Relaxed surfaces of SnGeO3 (R-3)

Miller indices refer to the conventional cell with roughly a = 5.0 Å, c = 18.9 Å. A slab's termination, or an adsorbate's site, needn't be the most stable one. Unless it was free, the lattice is the bulk crystal's, which may come from another functional.

A (0001) slab (4 Ge, 12 O and 4 Sn atoms), relaxed in r2SCAN:
20
Lattice="4.9033 0 0 -2.4517 4.2464 0 0 0 25.5103" pbc="T T F"
Sn 0 0 6.864
O 1.781 0 8.035
O -0.89 1.542 8.035
O 1.561 2.704 8.035
Ge 2.452 1.415 9.08
Ge 0 2.831 9.082
O 3.122 0.001 10.126
O 0.891 1.542 10.126
O 3.341 2.704 10.126
Sn 0 0 11.296
Sn 0 2.831 14.215
O 1.562 0.127 15.384
O 4.012 1.289 15.384
O 1.781 2.83 15.384
Ge 0 0 16.429
Ge 2.452 1.415 16.43
O 3.342 0.127 17.475
O 0.89 1.288 17.475
O 3.122 2.831 17.475
Sn 0 2.831 18.646

A (0001) slab with H added as an adsorbate (12 Ge, 1 H, 36 O and 12 Sn atoms, net moment 1 μB), relaxed in r2SCAN with the first 30 atoms held:
61
Lattice="0 8.4928 0 -7.355 4.2464 0 0 0 25.5103" pbc="T T F"
Sn 0 0 5.614
Sn -2.452 4.246 5.614
Sn -4.903 8.493 5.614
O -0.89 1.542 6.785
O -3.342 2.704 6.785
O -5.574 4.246 6.785
O -0.671 4.246 6.785
O -3.342 5.789 6.785
O -5.794 6.951 6.785
O -0.891 6.951 6.785
O -3.122 8.492 6.785
O -5.793 10.035 6.785
Ge -2.452 1.415 7.83
Ge -4.903 2.831 7.832
Ge 0 2.831 7.832
Ge -4.903 5.662 7.83
Ge 0 5.662 7.83
Ge -2.452 7.077 7.832
O -1.562 2.704 8.876
O -4.233 4.247 8.876
O -6.464 5.788 8.876
O -1.56 5.788 8.876
O -4.014 6.95 8.876
O -6.684 8.494 8.876
O -1.781 8.494 8.876
O -4.012 10.035 8.876
O -6.465 11.196 8.876
Sn 0 0 10.046
Sn -2.452 4.246 10.046
Sn -4.903 8.493 10.046
Sn -4.851 2.822 12.93
Sn -0.012 2.823 12.946
Sn -2.484 7.069 12.952
O -0.921 1.284 14.104
O -5.8 4.369 14.055
O -0.92 4.361 14.105
O -5.559 7.068 14.107
O -0.684 7.068 14.073
O -5.802 9.77 14.056
O -3.125 2.822 14.162
O -3.335 5.549 14.168
O -3.334 8.589 14.17
Ge -4.924 5.62 15.136
Ge -0.011 5.651 15.11
Ge -4.925 8.518 15.135
Ge -0.011 8.487 15.107
Ge -2.45 4.248 15.216
Ge -2.45 9.89 15.218
O -6.657 11.316 16.129
O -1.775 2.823 16.243
O -4.031 4.365 16.212
O -6.477 5.509 16.159
O -1.502 5.53 16.23
O -6.477 8.628 16.16
O -1.501 8.608 16.23
O -4.032 9.772 16.213
O -4.44 7.068 16.265
H -3.697 7.07 16.928
Sn -7.305 7.068 17.36
Sn -4.925 11.316 17.392
Sn -1.578 7.069 17.77

A (0001) slab with H added as an adsorbate (12 Ge, 1 H, 36 O and 12 Sn atoms, net moment 1 μB), relaxed in r2SCAN with the first 30 atoms held:
61
Lattice="0 8.4928 0 -7.355 4.2464 0 0 0 25.5103" pbc="T T F"
Sn 0 0 5.614
Sn -2.452 4.246 5.614
Sn -4.903 8.493 5.614
O -0.89 1.542 6.785
O -3.342 2.704 6.785
O -5.574 4.246 6.785
O -0.671 4.246 6.785
O -3.342 5.789 6.785
O -5.794 6.951 6.785
O -0.891 6.951 6.785
O -3.122 8.492 6.785
O -5.793 10.035 6.785
Ge -2.452 1.415 7.83
Ge -4.903 2.831 7.832
Ge 0 2.831 7.832
Ge -4.903 5.662 7.83
Ge 0 5.662 7.83
Ge -2.452 7.077 7.832
O -1.562 2.704 8.876
O -4.233 4.247 8.876
O -6.464 5.788 8.876
O -1.56 5.788 8.876
O -4.014 6.95 8.876
O -6.684 8.494 8.876
O -1.781 8.494 8.876
O -4.012 10.035 8.876
O -6.465 11.196 8.876
Sn 0 0 10.046
Sn -2.452 4.246 10.046
Sn -4.903 8.493 10.046
Sn -7.343 7.044 12.948
Sn -2.438 7.042 12.941
Sn -4.88 11.289 12.938
O -0.876 1.252 14.123
O -3.1 2.795 14.106
O -5.773 4.345 14.098
O -0.875 4.343 14.121
O -3.32 5.499 14.113
O -5.556 7.041 14.1
O -0.66 7.042 14.116
O -3.318 8.587 14.11
O -5.776 9.74 14.099
Ge -7.329 12.705 15.15
Ge -2.438 4.21 15.162
Ge -4.881 5.629 15.155
Ge -4.882 8.455 15.154
Ge -7.328 9.873 15.152
Ge -2.438 9.875 15.16
O -1.761 2.797 16.204
O -3.996 4.333 16.198
O -6.445 5.497 16.198
O -1.54 5.501 16.217
O -4.217 7.043 16.19
O -6.445 8.587 16.198
O -1.54 8.585 16.218
O -3.998 9.753 16.196
O -6.648 11.289 16.176
Sn -7.326 7.042 17.375
Sn -2.346 7.042 17.366
Sn -4.892 11.288 17.38
H -0.917 7.037 18.538

A (0001) slab (12 Ge, 36 O and 12 Sn atoms), relaxed in HSE06+D4 with the first 30 atoms held:
60
Lattice="0 8.4928 0 -7.355 4.2464 0 0 0 25.5103" pbc="T T F"
Sn 0 0 5.614
Sn -2.452 4.246 5.614
Sn -4.903 8.493 5.614
O -0.89 1.542 6.785
O -3.342 2.704 6.785
O -5.574 4.246 6.785
O -0.671 4.246 6.785
O -3.342 5.789 6.785
O -5.794 6.951 6.785
O -0.891 6.951 6.785
O -3.122 8.492 6.785
O -5.793 10.035 6.785
Ge -2.452 1.415 7.83
Ge -4.903 2.831 7.832
Ge 0 2.831 7.832
Ge -4.903 5.662 7.83
Ge 0 5.662 7.83
Ge -2.452 7.077 7.832
O -1.562 2.704 8.876
O -4.233 4.247 8.876
O -6.464 5.788 8.876
O -1.56 5.788 8.876
O -4.014 6.95 8.876
O -6.684 8.494 8.876
O -1.781 8.494 8.876
O -4.012 10.035 8.876
O -6.465 11.196 8.876
Sn 0 0 10.046
Sn -2.452 4.246 10.046
Sn -4.903 8.493 10.046
Sn -4.903 2.831 12.592
Sn 0 2.831 12.592
Sn -2.452 7.077 12.592
O -0.892 1.289 13.751
O -3.122 2.829 13.751
O -5.792 4.374 13.751
O -0.889 4.374 13.751
O -3.344 5.536 13.751
O -5.574 7.076 13.751
O -0.671 7.076 13.751
O -3.341 8.621 13.751
O -5.795 9.782 13.751
Ge 0 0 14.786
Ge -2.452 1.415 14.789
Ge -2.452 4.246 14.786
Ge -4.903 5.662 14.789
Ge 0 5.662 14.789
Ge -4.903 8.493 14.786
O -1.782 2.832 15.826
O -4.012 4.374 15.826
O -6.465 5.534 15.826
O -1.561 5.534 15.826
O -4.233 7.078 15.826
O -6.464 8.62 15.826
O -1.56 8.62 15.826
O -4.013 9.781 15.826
O -6.685 11.324 15.826
Sn -4.903 2.831 16.989
Sn 0 2.831 16.989
Sn -2.452 7.077 16.989

A (0001) slab with H added as an adsorbate (12 Ge, 1 H, 36 O and 12 Sn atoms, net moment 1 μB), relaxed in HSE06+D4 with the first 30 atoms held:
61
Lattice="0 8.4928 0 -7.355 4.2464 0 0 0 25.5103" pbc="T T F"
Sn 0 0 5.614
Sn -2.452 4.246 5.614
Sn -4.903 8.493 5.614
O -0.89 1.542 6.785
O -3.342 2.704 6.785
O -5.574 4.246 6.785
O -0.671 4.246 6.785
O -3.342 5.789 6.785
O -5.794 6.951 6.785
O -0.891 6.951 6.785
O -3.122 8.492 6.785
O -5.793 10.035 6.785
Ge -2.452 1.415 7.83
Ge -4.903 2.831 7.832
Ge 0 2.831 7.832
Ge -4.903 5.662 7.83
Ge 0 5.662 7.83
Ge -2.452 7.077 7.832
O -1.562 2.704 8.876
O -4.233 4.247 8.876
O -6.464 5.788 8.876
O -1.56 5.788 8.876
O -4.014 6.95 8.876
O -6.684 8.494 8.876
O -1.781 8.494 8.876
O -4.012 10.035 8.876
O -6.465 11.196 8.876
Sn 0 0 10.046
Sn -2.452 4.246 10.046
Sn -4.903 8.493 10.046
Sn -4.855 2.826 12.557
Sn -0.015 2.827 12.573
Sn -2.485 7.072 12.579
O -0.925 1.287 13.719
O -5.802 4.374 13.669
O -0.921 4.366 13.722
O -5.561 7.07 13.722
O -0.686 7.07 13.69
O -5.807 9.773 13.67
O -3.127 2.824 13.778
O -3.339 5.551 13.783
O -3.337 8.595 13.782
Ge -4.928 5.622 14.742
Ge -0.014 5.655 14.72
Ge -4.929 8.523 14.739
Ge -0.014 8.49 14.716
Ge -2.452 4.252 14.824
Ge -2.452 9.892 14.825
O -6.654 11.32 15.725
O -1.78 2.826 15.844
O -4.033 4.372 15.814
O -6.479 5.512 15.759
O -1.503 5.532 15.834
O -6.478 8.632 15.761
O -1.503 8.612 15.831
O -4.034 9.772 15.814
O -4.443 7.073 15.857
H -3.748 7.074 16.555
Sn -7.308 7.072 16.951
Sn -4.926 11.318 16.985
Sn -1.594 7.073 17.37

A (0001) slab with CO added as an adsorbate (1 C, 12 Ge, 37 O and 12 Sn atoms), relaxed in r2SCAN with the first 30 atoms held:
62
Lattice="0 8.4928 0 -7.355 4.2464 0 0 0 25.5103" pbc="T T F"
Sn 0 0 5.614
Sn -2.452 4.246 5.614
Sn -4.903 8.493 5.614
O -0.89 1.542 6.785
O -3.342 2.704 6.785
O -5.574 4.246 6.785
O -0.671 4.246 6.785
O -3.342 5.789 6.785
O -5.794 6.951 6.785
O -0.891 6.951 6.785
O -3.122 8.492 6.785
O -5.793 10.035 6.785
Ge -2.452 1.415 7.83
Ge -4.903 2.831 7.832
Ge 0 2.831 7.832
Ge -4.903 5.662 7.83
Ge 0 5.662 7.83
Ge -2.452 7.077 7.832
O -1.562 2.704 8.876
O -4.233 4.247 8.876
O -6.464 5.788 8.876
O -1.56 5.788 8.876
O -4.014 6.95 8.876
O -6.684 8.494 8.876
O -1.781 8.494 8.876
O -4.012 10.035 8.876
O -6.465 11.196 8.876
Sn 0 0 10.046
Sn -2.452 4.246 10.046
Sn -4.903 8.493 10.046
Sn -0.019 2.836 12.959
Sn -2.47 7.081 12.96
Sn -4.924 11.329 12.96
O -0.911 1.294 14.127
O -3.142 2.835 14.127
O -5.812 4.379 14.131
O -0.909 4.379 14.13
O -3.363 5.54 14.13
O -5.593 7.081 14.129
O -0.69 7.082 14.13
O -3.361 8.626 14.127
O -5.814 9.787 14.13
Ge -2.472 4.251 15.172
Ge -4.923 5.667 15.179
Ge -0.02 5.667 15.176
Ge -4.922 8.498 15.172
Ge -0.019 8.499 15.174
Ge -2.471 9.913 15.172
O -1.802 2.836 16.218
O -4.032 4.377 16.22
O -6.486 5.542 16.22
O -1.582 5.539 16.22
O -4.25 7.084 16.218
O -6.483 8.625 16.22
O -1.581 8.625 16.219
O -4.032 9.786 16.218
O -6.705 11.33 16.221
Sn -0.02 2.837 17.39
Sn -2.472 7.082 17.389
Sn -4.923 11.329 17.39
C -4.939 5.677 19.792
O -4.917 5.664 20.919

A (0001) slab (4 Ge, 12 O and 4 Sn atoms), relaxed in RPBE:
20
Lattice="4.9033 0 0 -2.4517 4.2464 0 0 0 25.6297" pbc="T T F"
Sn 0 0 5.409
O 1.786 0 6.614
O -0.893 1.547 6.614
O 1.559 2.7 6.614
Ge 2.452 1.415 7.702
Ge 0 2.831 7.702
O 3.117 0 8.789
O 0.893 1.547 8.789
O -1.558 2.699 8.789
Sn 0 0 9.994
Sn 0 2.831 15.636
O 1.558 0.132 16.84
O 4.01 1.284 16.84
O 1.787 2.831 16.84
Ge 0 0 17.928
Ge 2.452 1.415 17.928
O 3.345 0.131 19.016
O 0.893 1.284 19.016
O 3.117 2.831 19.016
Sn 0 2.831 20.221

A (0001) slab with H added as an adsorbate (12 Ge, 1 H, 36 O and 12 Sn atoms, net moment 1 μB), relaxed in RPBE with the first 33 atoms held:
61
Lattice="0 8.4928 0 -7.355 4.2464 0 0 0 25.6297" pbc="T T F"
Sn 0 0 4.159
Sn -2.452 4.246 4.159
Sn -4.903 8.493 4.159
O -0.893 1.547 5.364
O -3.345 2.7 5.364
O -5.569 4.246 5.364
O -0.666 4.246 5.364
O -3.345 5.793 5.364
O -5.796 6.946 5.364
O -0.893 6.946 5.364
O -3.117 8.493 5.364
O -5.796 10.04 5.364
Ge -2.452 1.415 6.452
Ge -4.903 2.831 6.452
Ge 0 2.831 6.452
Ge -4.903 5.662 6.452
Ge 0 5.662 6.452
Ge -2.452 7.077 6.452
O -1.558 2.699 7.539
O -4.238 4.246 7.539
O -6.462 5.794 7.539
O -1.558 5.794 7.539
O -4.01 6.945 7.539
O -6.69 8.493 7.539
O -1.787 8.493 7.539
O -4.01 10.04 7.539
O -6.462 11.192 7.539
Sn 0 0 8.744
Sn -2.452 4.246 8.744
Sn -4.903 8.493 8.744
Sn -4.903 2.831 14.386
Sn 0 2.831 14.386
Sn -2.452 7.077 14.386
O -0.928 1.274 15.542
O -0.928 4.388 15.542
O -3.139 2.831 15.593
O -5.796 4.381 15.594
O -3.363 5.543 15.606
O -5.586 7.077 15.626
O -0.643 7.077 15.568
O -3.363 8.612 15.606
O -5.796 9.774 15.594
Ge -0.019 0.036 16.63
Ge -0.019 5.626 16.63
Ge -2.471 4.254 16.673
Ge -4.914 5.652 16.718
Ge -4.914 8.503 16.718
Ge -2.471 9.901 16.673
O -1.744 2.831 17.705
O -1.545 5.55 17.744
O -1.545 8.605 17.744
O -6.628 11.324 17.674
O -3.969 4.387 17.809
O -6.492 5.527 17.754
O -4.267 7.077 17.804
O -6.492 8.628 17.754
O -3.969 9.768 17.809
H -6.657 11.324 18.66
Sn -0.006 2.831 18.993
Sn -2.476 7.077 18.971
Sn -4.17 2.831 19.381

A (0001) slab with H added as an adsorbate (12 Ge, 1 H, 36 O and 12 Sn atoms, net moment 1 μB), relaxed in RPBE with the first 33 atoms held:
61
Lattice="0 8.4928 0 -7.355 4.2464 0 0 0 25.6297" pbc="T T F"
Sn 0 0 4.159
Sn -2.452 4.246 4.159
Sn -4.903 8.493 4.159
O -0.893 1.547 5.364
O -3.345 2.7 5.364
O -5.569 4.246 5.364
O -0.666 4.246 5.364
O -3.345 5.793 5.364
O -5.796 6.946 5.364
O -0.893 6.946 5.364
O -3.117 8.493 5.364
O -5.796 10.04 5.364
Ge -2.452 1.415 6.452
Ge -4.903 2.831 6.452
Ge 0 2.831 6.452
Ge -4.903 5.662 6.452
Ge 0 5.662 6.452
Ge -2.452 7.077 6.452
O -1.558 2.699 7.539
O -4.238 4.246 7.539
O -6.462 5.794 7.539
O -1.558 5.794 7.539
O -4.01 6.945 7.539
O -6.69 8.493 7.539
O -1.787 8.493 7.539
O -4.01 10.04 7.539
O -6.462 11.192 7.539
Sn 0 0 8.744
Sn -2.452 4.246 8.744
Sn -4.903 8.493 8.744
Sn -4.903 2.831 14.386
Sn 0 2.831 14.386
Sn -2.452 7.077 14.386
O -0.886 1.285 15.594
O -3.116 2.831 15.578
O -5.799 4.38 15.603
O -0.888 4.38 15.589
O -3.345 5.523 15.578
O -5.576 7.078 15.598
O -0.662 7.079 15.588
O -3.344 8.632 15.579
O -5.799 9.776 15.601
Ge -2.449 1.419 16.678
Ge -2.449 4.244 16.676
Ge -4.894 5.661 16.674
Ge -0.005 5.665 16.682
Ge -4.894 8.495 16.673
Ge -0.005 8.491 16.685
O -4.221 7.078 17.74
O -1.794 2.832 17.755
O -4.01 4.381 17.762
O -6.455 5.529 17.788
O -1.562 5.537 17.759
O -6.458 8.627 17.782
O -1.562 8.62 17.761
O -4.011 9.776 17.762
O -6.689 11.324 17.769
Sn -4.893 2.832 18.975
Sn -7.268 7.08 18.962
Sn -2.46 7.077 18.979
H -5.888 7.107 20.233

A (0001) slab (12 Ge, 36 O and 12 Sn atoms), relaxed in RPBE with the first 33 atoms held:
60
Lattice="0 8.4928 0 -7.355 4.2464 0 0 0 25.6297" pbc="T T F"
Sn 0 0 4.159
Sn -2.452 4.246 4.159
Sn -4.903 8.493 4.159
O -0.893 1.547 5.364
O -3.345 2.7 5.364
O -5.569 4.246 5.364
O -0.666 4.246 5.364
O -3.345 5.793 5.364
O -5.796 6.946 5.364
O -0.893 6.946 5.364
O -3.117 8.493 5.364
O -5.796 10.04 5.364
Ge -2.452 1.415 6.452
Ge -4.903 2.831 6.452
Ge 0 2.831 6.452
Ge -4.903 5.662 6.452
Ge 0 5.662 6.452
Ge -2.452 7.077 6.452
O -1.558 2.699 7.539
O -4.238 4.246 7.539
O -6.462 5.794 7.539
O -1.558 5.794 7.539
O -4.01 6.945 7.539
O -6.69 8.493 7.539
O -1.787 8.493 7.539
O -4.01 10.04 7.539
O -6.462 11.192 7.539
Sn 0 0 8.744
Sn -2.452 4.246 8.744
Sn -4.903 8.493 8.744
Sn -4.903 2.831 14.386
Sn 0 2.831 14.386
Sn -2.452 7.077 14.386
O -0.892 1.284 15.591
O -3.116 2.831 15.59
O -5.796 4.378 15.591
O -0.892 4.378 15.591
O -3.344 5.53 15.59
O -5.567 7.077 15.589
O -0.665 7.077 15.592
O -3.344 8.624 15.59
O -5.796 9.777 15.591
Ge -2.45 1.415 16.678
Ge -7.354 4.246 16.679
Ge -2.45 4.247 16.678
Ge -4.903 5.662 16.677
Ge -4.903 8.493 16.677
Ge -7.354 9.909 16.679
O -1.786 2.831 17.766
O -4.009 4.379 17.765
O -6.461 5.531 17.765
O -1.557 5.53 17.766
O -4.237 7.077 17.765
O -6.461 8.624 17.765
O -1.557 8.625 17.766
O -4.009 9.776 17.765
O -6.688 11.324 17.767
Sn -4.899 2.831 18.971
Sn -7.354 7.077 18.97
Sn -2.451 7.077 18.971

A (0001) slab (4 Ge, 12 O and 4 Sn atoms), relaxed in r2SCAN+rVV10:
20
Lattice="4.9237 0 0 -2.4618 4.264 0 0 0 25.6336" pbc="T T F"
Sn 0 0 7.13
O -0.894 1.55 8.291
O 1.566 2.714 8.291
O -0.672 4.263 8.291
Ge 2.462 1.421 9.331
Ge 0 2.843 9.334
O 3.134 0.002 10.373
O 0.896 1.549 10.373
O 3.355 2.713 10.373
Sn 0 0 11.533
Sn 0 2.843 14.1
O 1.568 0.129 15.26
O 4.028 1.294 15.26
O 1.79 2.841 15.26
Ge 0 0 16.299
Ge 2.462 1.421 16.302
O 3.357 0.128 17.343
O 0.894 1.292 17.343
O 3.134 2.843 17.343
Sn 0 2.843 18.504

A (0001) slab with H added as an adsorbate (12 Ge, 1 H, 36 O and 12 Sn atoms), relaxed in r2SCAN+rVV10 with the first 30 atoms held:
61
Lattice="0 8.5281 0 -7.3855 4.264 0 0 0 25.6336" pbc="T T F"
Sn 0 0 5.88
Sn -2.462 4.264 5.88
Sn -4.924 8.528 5.88
O -0.894 1.55 7.041
O -3.357 2.714 7.041
O -5.596 4.263 7.041
O -0.672 4.263 7.041
O -3.356 5.814 7.041
O -5.819 6.978 7.041
O -0.895 6.978 7.041
O -3.134 8.527 7.041
O -5.818 10.078 7.041
Ge -2.462 1.421 8.081
Ge -4.924 2.843 8.084
Ge 0 2.843 8.084
Ge -4.924 5.685 8.081
Ge 0 5.685 8.081
Ge -2.462 7.107 8.084
O -1.568 2.713 9.123
O -4.251 4.266 9.123
O -6.489 5.813 9.123
O -1.566 5.813 9.123
O -4.03 6.977 9.123
O -6.713 8.53 9.123
O -1.79 8.53 9.123
O -4.028 10.077 9.123
O -6.492 11.241 9.123
Sn 0 0 10.283
Sn -2.462 4.264 10.283
Sn -4.924 8.528 10.283
Sn -4.922 2.846 12.466
Sn -0.034 2.847 12.523
Sn -2.469 7.107 12.509
O -0.913 1.32 13.817
O -3.176 2.842 13.798
O -5.845 4.365 13.773
O -0.91 4.372 13.819
O -0.731 7.108 13.822
O -5.849 9.857 13.773
O -3.356 5.614 13.857
O -5.582 7.108 13.863
O -3.353 8.606 13.858
Ge -2.491 4.262 14.813
Ge -4.959 5.626 14.769
Ge -0.023 5.686 14.801
Ge -0.022 8.534 14.796
Ge -4.96 8.594 14.764
Ge -2.491 9.955 14.817
O -1.852 2.846 15.896
O -4.06 4.395 15.874
O -1.549 5.52 15.91
O -6.48 5.563 15.882
O -6.477 8.654 15.882
O -1.547 8.698 15.91
O -4.063 9.821 15.874
O -6.773 11.374 15.902
O -4.185 7.109 16.048
H -4.764 7.113 16.825
Sn -0.088 2.845 16.994
Sn -4.952 11.373 17.02
Sn -2.134 7.11 17.108

A (0001) slab with H added as an adsorbate (12 Ge, 1 H, 36 O and 12 Sn atoms, net moment 1 μB), relaxed in r2SCAN+rVV10 with the first 30 atoms held:
61
Lattice="0 8.5281 0 -7.3855 4.264 0 0 0 25.6336" pbc="T T F"
Sn 0 0 5.88
Sn -2.462 4.264 5.88
Sn -4.924 8.528 5.88
O -0.894 1.55 7.041
O -3.357 2.714 7.041
O -5.596 4.263 7.041
O -0.672 4.263 7.041
O -3.356 5.814 7.041
O -5.819 6.978 7.041
O -0.895 6.978 7.041
O -3.134 8.527 7.041
O -5.818 10.078 7.041
Ge -2.462 1.421 8.081
Ge -4.924 2.843 8.084
Ge 0 2.843 8.084
Ge -4.924 5.685 8.081
Ge 0 5.685 8.081
Ge -2.462 7.107 8.084
O -1.568 2.713 9.123
O -4.251 4.266 9.123
O -6.489 5.813 9.123
O -1.566 5.813 9.123
O -4.03 6.977 9.123
O -6.713 8.53 9.123
O -1.79 8.53 9.123
O -4.028 10.077 9.123
O -6.492 11.241 9.123
Sn 0 0 10.283
Sn -2.462 4.264 10.283
Sn -4.924 8.528 10.283
Sn -0.004 2.839 12.848
Sn -2.457 7.104 12.846
Sn -4.929 11.367 12.855
O -0.892 1.288 14.008
O -3.136 2.837 14
O -5.822 4.394 14.019
O -0.89 4.392 14.007
O -3.358 5.547 13.995
O -5.605 7.102 14.014
O -0.667 7.102 14.005
O -3.355 8.662 13.996
O -5.824 9.815 14.019
Ge -2.459 4.258 15.048
Ge -4.915 5.681 15.044
Ge -4.915 8.525 15.042
Ge -2.459 1.421 15.051
Ge -0.006 5.683 15.055
Ge -0.005 8.523 15.052
O -1.793 2.84 16.079
O -4.029 4.391 16.087
O -6.489 5.553 16.106
O -1.572 5.559 16.085
O -4.233 7.104 16.063
O -1.57 8.647 16.085
O -6.489 8.652 16.105
O -4.03 9.814 16.088
O -6.713 11.368 16.094
Sn -7.298 7.103 17.247
Sn -4.915 2.84 17.254
Sn -2.469 7.104 17.259
H -5.86 7.119 18.407

A (0001) slab (12 Ge, 36 O and 12 Sn atoms), relaxed in HSE06+D4 with the first 30 atoms held:
60
Lattice="0 8.5281 0 -7.3855 4.264 0 0 0 25.6336" pbc="T T F"
Sn 0 0 5.88
Sn -2.462 4.264 5.88
Sn -4.924 8.528 5.88
O -0.894 1.55 7.041
O -3.357 2.714 7.041
O -5.596 4.263 7.041
O -0.672 4.263 7.041
O -3.356 5.814 7.041
O -5.819 6.978 7.041
O -0.895 6.978 7.041
O -3.134 8.527 7.041
O -5.818 10.078 7.041
Ge -2.462 1.421 8.081
Ge -4.924 2.843 8.084
Ge 0 2.843 8.084
Ge -4.924 5.685 8.081
Ge 0 5.685 8.081
Ge -2.462 7.107 8.084
O -1.568 2.713 9.123
O -4.251 4.266 9.123
O -6.489 5.813 9.123
O -1.566 5.813 9.123
O -4.03 6.977 9.123
O -6.713 8.53 9.123
O -1.79 8.53 9.123
O -4.028 10.077 9.123
O -6.492 11.241 9.123
Sn 0 0 10.283
Sn -2.462 4.264 10.283
Sn -4.924 8.528 10.283
Sn -4.924 2.843 12.814
Sn 0 2.843 12.814
Sn -2.462 7.107 12.814
O -0.896 1.294 13.967
O -3.135 2.841 13.967
O -5.817 4.393 13.967
O -0.893 4.393 13.967
O -3.358 5.558 13.967
O -5.596 7.105 13.967
O -0.673 7.105 13.967
O -3.355 8.657 13.967
O -5.82 9.822 13.967
Ge 0 0 14.999
Ge -2.462 1.421 15.002
Ge -2.462 4.264 14.999
Ge -4.924 5.685 15.002
Ge 0 5.685 15.002
Ge -4.924 8.528 14.999
O -1.79 2.843 16.036
O -4.028 4.393 16.036
O -6.491 5.556 16.036
O -1.567 5.556 16.036
O -4.252 7.107 16.036
O -6.49 8.657 16.036
O -1.566 8.657 16.036
O -4.029 9.82 16.036
O -6.714 11.371 16.036
Sn -4.924 2.843 17.193
Sn 0 2.843 17.193
Sn -2.462 7.107 17.193

A (0001) slab with H added as an adsorbate (12 Ge, 1 H, 36 O and 12 Sn atoms, net moment 1 μB), relaxed in HSE06+D4 with the first 30 atoms held:
61
Lattice="0 8.5281 0 -7.3855 4.264 0 0 0 25.6336" pbc="T T F"
Sn 0 0 5.88
Sn -2.462 4.264 5.88
Sn -4.924 8.528 5.88
O -0.894 1.55 7.041
O -3.357 2.714 7.041
O -5.596 4.263 7.041
O -0.672 4.263 7.041
O -3.356 5.814 7.041
O -5.819 6.978 7.041
O -0.895 6.978 7.041
O -3.134 8.527 7.041
O -5.818 10.078 7.041
Ge -2.462 1.421 8.081
Ge -4.924 2.843 8.084
Ge 0 2.843 8.084
Ge -4.924 5.685 8.081
Ge 0 5.685 8.081
Ge -2.462 7.107 8.084
O -1.568 2.713 9.123
O -4.251 4.266 9.123
O -6.489 5.813 9.123
O -1.566 5.813 9.123
O -4.03 6.977 9.123
O -6.713 8.53 9.123
O -1.79 8.53 9.123
O -4.028 10.077 9.123
O -6.492 11.241 9.123
Sn 0 0 10.283
Sn -2.462 4.264 10.283
Sn -4.924 8.528 10.283
Sn -0.002 2.841 12.81
Sn -2.455 7.106 12.808
Sn -4.927 11.369 12.817
O -0.89 1.291 13.963
O -3.135 2.839 13.955
O -5.819 4.395 13.974
O -0.887 4.393 13.962
O -3.355 5.55 13.951
O -5.602 7.104 13.968
O -0.666 7.104 13.959
O -3.352 8.662 13.951
O -5.822 9.817 13.974
Ge -2.457 1.423 14.998
Ge -2.457 4.259 14.996
Ge -4.913 5.683 14.991
Ge -0.004 5.685 15.002
Ge -4.913 8.527 14.989
Ge -0.004 8.525 15
O -1.794 2.842 16.023
O -4.027 4.394 16.03
O -6.487 5.556 16.048
O -1.569 5.561 16.027
O -4.234 7.106 16.007
O -1.568 8.649 16.028
O -6.486 8.654 16.047
O -4.028 9.815 16.03
O -6.712 11.37 16.036
Sn -4.913 2.842 17.193
Sn -7.292 7.105 17.181
Sn -2.47 7.105 17.196
H -5.893 7.106 18.377

A (0001) slab (4 Ge, 12 O and 4 Sn atoms), relaxed in RPBE:
20
Lattice="4.9237 0 0 -2.4618 4.264 0 0 0 25.7551" pbc="T T F"
Sn 0 0 5.752
O 1.796 0 6.95
O -0.898 1.555 6.95
O 1.564 2.709 6.95
Ge 2.462 1.421 8.036
Ge 0 2.843 8.036
O 3.128 0 9.121
O 0.898 1.555 9.121
O -1.564 2.709 9.121
Sn 0 0 10.319
Sn 0 2.843 15.436
O 1.564 0.134 16.634
O 4.026 1.288 16.634
O 1.796 2.843 16.634
Ge 0 0 17.719
Ge 2.462 1.421 17.719
O 3.36 0.134 18.805
O 0.898 1.288 18.805
O 3.128 2.843 18.805
Sn 0 2.843 20.003

A (0001) slab with H added as an adsorbate (12 Ge, 1 H, 36 O and 12 Sn atoms, net moment 1 μB), relaxed in RPBE with the first 33 atoms held:
61
Lattice="0 8.5281 0 -7.3855 4.264 0 0 0 25.7551" pbc="T T F"
Sn 0 0 4.502
Sn -2.462 4.264 4.502
Sn -4.924 8.528 4.502
O -0.898 1.555 5.7
O -3.36 2.709 5.7
O -5.59 4.264 5.7
O -0.666 4.264 5.7
O -3.36 5.819 5.7
O -5.822 6.973 5.7
O -0.898 6.973 5.7
O -3.128 8.528 5.7
O -5.822 10.083 5.7
Ge -2.462 1.421 6.786
Ge -4.924 2.843 6.786
Ge 0 2.843 6.786
Ge -4.924 5.685 6.786
Ge 0 5.685 6.786
Ge -2.462 7.107 6.786
O -1.564 2.709 7.871
O -4.258 4.264 7.871
O -6.488 5.819 7.871
O -1.564 5.819 7.871
O -4.026 6.973 7.871
O -6.719 8.528 7.871
O -1.796 8.528 7.871
O -4.026 10.083 7.871
O -6.488 11.237 7.871
Sn 0 0 9.069
Sn -2.462 4.264 9.069
Sn -4.924 8.528 9.069
Sn -4.924 2.843 14.186
Sn 0 2.843 14.186
Sn -2.462 7.107 14.186
O -0.931 1.279 15.337
O -0.931 4.407 15.337
O -3.148 2.843 15.384
O -5.821 4.401 15.388
O -3.379 5.563 15.396
O -5.606 7.107 15.418
O -0.645 7.107 15.364
O -3.379 8.651 15.396
O -5.821 9.813 15.388
Ge -0.019 0.036 16.423
Ge -0.019 5.649 16.423
Ge -2.481 4.271 16.462
Ge -4.934 5.675 16.507
Ge -4.934 8.538 16.507
Ge -2.481 9.942 16.462
O -1.757 2.843 17.496
O -6.516 5.549 17.544
O -1.553 5.566 17.531
O -1.553 8.647 17.531
O -6.516 8.665 17.544
O -6.679 11.371 17.465
O -3.984 4.405 17.595
O -4.283 7.107 17.59
O -3.984 9.808 17.596
H -6.619 11.37 18.451
Sn -2.481 7.107 18.748
Sn -0.005 2.843 18.773
Sn -4.17 2.842 19.164
